Relaxed point defects in Mg2SeS (P-4m2)

Each is one defect in a periodic cell, named by the atoms that it adds and removes. Nearby atoms may have rearranged, and its site needn't be the most stable one. Unless it was free, the lattice is the bulk crystal's, which may come from another functional.

One interstitial Mg atom (Mg25S12Se12), loosely relaxed in r2SCAN:
49
Lattice="-4.1056 -8.2113 -5.7972 4.1056 -8.2113 5.7972 -8.2113 4.1056 5.7972" pbc="T T T"
Mg -4.288 -6.876 -3.609
S -6.43 -6.09 -2.782
Mg -2.421 -8.247 -1.718
Mg -5.919 -8.281 -1.592
Mg -1.977 -4.039 -1.57
Mg -2.024 -12.393 -1.502
Mg -6.178 -4.066 -1.506
Se -0.176 -8.141 -0.106
Se -4.073 -4.136 -0.074
Se -4.09 -12.31 0.047
Se -8.07 -8.202 0.011
Se -8.339 -3.963 -0.023
Se 0.006 -3.913 0.057
Se -4.137 -8.221 0.258
Mg -0.014 -10.231 1.4
Mg -0.054 -6.079 1.441
Mg -8.221 -6.119 1.466
Mg -4.015 -2.11 1.494
Mg -4.084 -10.288 1.633
Mg -4.047 -6.094 1.562
Mg -7.905 -1.984 1.645
Mg 0.035 -1.727 1.81
S -10.109 -1.915 2.69
S 2.004 -6.151 2.833
S -6.161 -5.895 2.81
S -1.99 -10.298 2.884
S -10.127 -6.289 2.931
S -2.026 -6.148 2.942
S -2.108 -2.189 2.946
S -6.172 -10.261 3.043
S -5.978 -2.007 2.992
Mg -6.156 -12.567 4
Mg -6.216 -7.928 4.02
Mg -2.013 -8.242 4.193
Mg 2.073 -8.191 4.161
Mg -2.054 -4.145 4.341
Mg -6.206 -4.013 4.386
Mg -6.101 0.007 4.416
Se -8.099 -12.231 5.616
Se -4.186 -8.299 5.669
Se 0.045 -8.28 5.736
Se -8.103 -8.29 5.76
Mg -6.31 -10.221 5.871
Se -4.113 -4.121 5.872
Mg -0.028 -6.228 7.231
Mg -4.187 -6.24 7.259
Mg -4.116 -2.022 7.35
S -2.102 -6.37 8.549
S -6.197 -6.138 8.614

One interstitial Mg atom (Mg25S12Se12, charge +1, atomic moments summing to 0.2 μB), relaxed in r2SCAN:
49
Lattice="-4.1056 -8.2113 -5.7972 4.1056 -8.2113 5.7972 -8.2113 4.1056 5.7972" pbc="T T T"
Mg -4.321 -6.616 -3.77
S -6.425 -6.109 -2.759
Mg -2.254 -8.23 -1.64
Mg -2.023 -12.395 -1.467
Mg -6.035 -8.255 -1.545
Mg -2.007 -4.08 -1.55
Mg -6.188 -4.045 -1.487
Se -4.09 -4.137 -0.059
Se -4.094 -12.292 0.05
Se -0.13 -8.206 -0.048
Se -8.347 -3.998 -0.003
Se -0.004 -4.019 0.038
Se -8.104 -8.225 0.058
Se -4.119 -8.214 0.132
Mg 0.002 -10.289 1.457
Mg -8.257 -6.143 1.501
Mg -4.059 -6.12 1.546
Mg -0.042 -6.14 1.488
Mg -4.005 -2.1 1.493
Mg -4.099 -10.263 1.61
Mg -7.894 -2.041 1.685
Mg 0.045 -1.923 1.657
S -10.149 -2.007 2.721
S -6.177 -5.949 2.815
S -2.014 -10.292 2.885
S 2.027 -10.267 2.868
S 2.016 -6.163 2.882
S -2.046 -6.149 2.947
S -2.044 -2.107 2.919
S -10.2 -6.252 2.952
S -5.955 -2.058 3.016
S -6.172 -10.287 3.084
Mg -6.144 -12.611 4.026
Mg -6.23 -7.957 4.081
Mg -2.037 -8.241 4.215
Mg 2.063 -8.205 4.213
Mg -2.039 -4.114 4.316
Mg -6.181 -4.072 4.415
Mg -6.098 -0.037 4.42
Se -8.092 -12.265 5.703
Se -4.199 -8.349 5.722
Se 0.022 -8.273 5.746
Mg -6.239 -10.274 5.846
Se -8.114 -8.397 5.855
Se -4.078 -4.142 5.874
Mg -0.042 -6.213 7.224
Mg -4.192 -6.255 7.272
Mg -4.123 -2.062 7.371
S -2.101 -6.401 8.564

One interstitial Mg atom (Mg49S24Se24, charge +2), relaxed in r2SCAN:
97
Lattice="8.2113 0 -11.5945 4.1056 12.3169 -5.7972 8.2113 4.1056 11.5945" pbc="T T T"
S 10.296 10.331 -14.499
Mg 10.301 8.295 -13.12
Mg 14.379 12.32 -13.134
Mg 10.214 12.297 -13.026
Se 8.307 4.006 -11.59
Se 8.249 8.136 -11.623
Se 12.34 8.193 -11.592
Se 12.333 12.319 -11.608
Se 8.168 12.302 -11.511
Mg 8.252 10.182 -10.109
Mg 12.336 10.259 -10.065
Mg 16.413 14.37 -10.055
Mg 8.231 6.135 -10.046
Mg 12.313 6.16 -10.049
Mg 7.924 2.054 -9.883
S 10.268 2.059 -8.885
S 6.175 6.079 -8.692
S 10.271 6.155 -8.693
S 10.263 10.268 -8.692
S 14.377 10.253 -8.69
Mg 6.157 12.042 -7.495
Mg 10.269 4.117 -7.335
Mg 6.184 8.117 -7.316
Mg 10.282 8.217 -7.31
Mg 14.376 8.199 -7.315
Mg 10.267 12.328 -7.337
Mg 14.336 12.315 -7.333
Mg 6.101 4.113 -7.225
Se 8.22 4.102 -5.81
Se 12.309 4.082 -5.815
Se 8.224 8.226 -5.793
Se 12.325 8.195 -5.792
Se 12.286 12.309 -5.785
Se 8.121 12.417 -5.79
Se 16.395 12.351 -5.829
Mg 8.221 2.054 -4.279
Mg 12.301 6.138 -4.285
Mg 4.149 6.237 -4.316
Mg 8.232 6.16 -4.267
Mg 12.327 10.247 -4.271
Mg 4.138 10.284 -4.259
Mg 8.208 10.262 -4.256
Mg 16.37 10.307 -4.337
Mg 12.416 14.364 -4.276
Mg 16.449 14.374 -4.276
Mg 4.106 2.056 -4.228
S 18.472 10.439 -3.017
S 6.16 2.058 -2.895
S 10.252 2.057 -2.895
S 14.356 6.148 -2.889
S 6.16 6.154 -2.897
S 10.271 6.151 -2.891
S 14.383 10.243 -2.886
S 6.168 10.273 -2.893
S 10.264 10.27 -2.911
S 14.428 14.365 -2.874
S 10.453 14.373 -2.763
S 2.053 2.06 -2.69
Mg 2.054 4.392 -1.697
Mg 6.165 4.1 -1.536
Mg 10.261 4.102 -1.516
Mg 14.357 4.111 -1.534
Mg 6.189 8.208 -1.514
Mg 10.28 8.21 -1.528
Mg 14.365 8.188 -1.537
Mg 10.304 12.262 -1.464
Mg 14.386 12.301 -1.525
Se 0.092 0.101 0.002
Mg 2.055 2.057 0.014
Se 4.013 4.014 0.006
Se 8.191 4.1 0.004
Se 12.331 4.107 0.003
Se 8.234 8.218 0.002
Se 12.341 8.193 0.001
Se 8.206 12.335 -0.015
Se 12.354 12.251 0.013
Mg 12.216 6.149 1.519
Mg 8.192 6.161 1.52
Mg 12.315 10.225 1.547
Mg 8.21 10.274 1.52
Mg 12.27 14.308 1.487
Mg 4.406 2.061 1.715
S 14.374 14.192 2.799
S 6.147 6.134 2.904
S 10.214 6.148 2.926
S 10.262 10.257 2.909
S 10.268 14.375 2.911
S 14.187 6.153 3.023
Mg 10.26 4.097 4.296
Mg 10.238 8.21 4.284
Mg 10.248 12.313 4.268
Mg 6.219 4.149 4.364
Se 8.209 8.196 5.835
Se 12.332 12.385 5.759
Se 8.26 4.115 5.886
Se 12.257 8.225 5.87
Mg 8.197 6.167 7.376
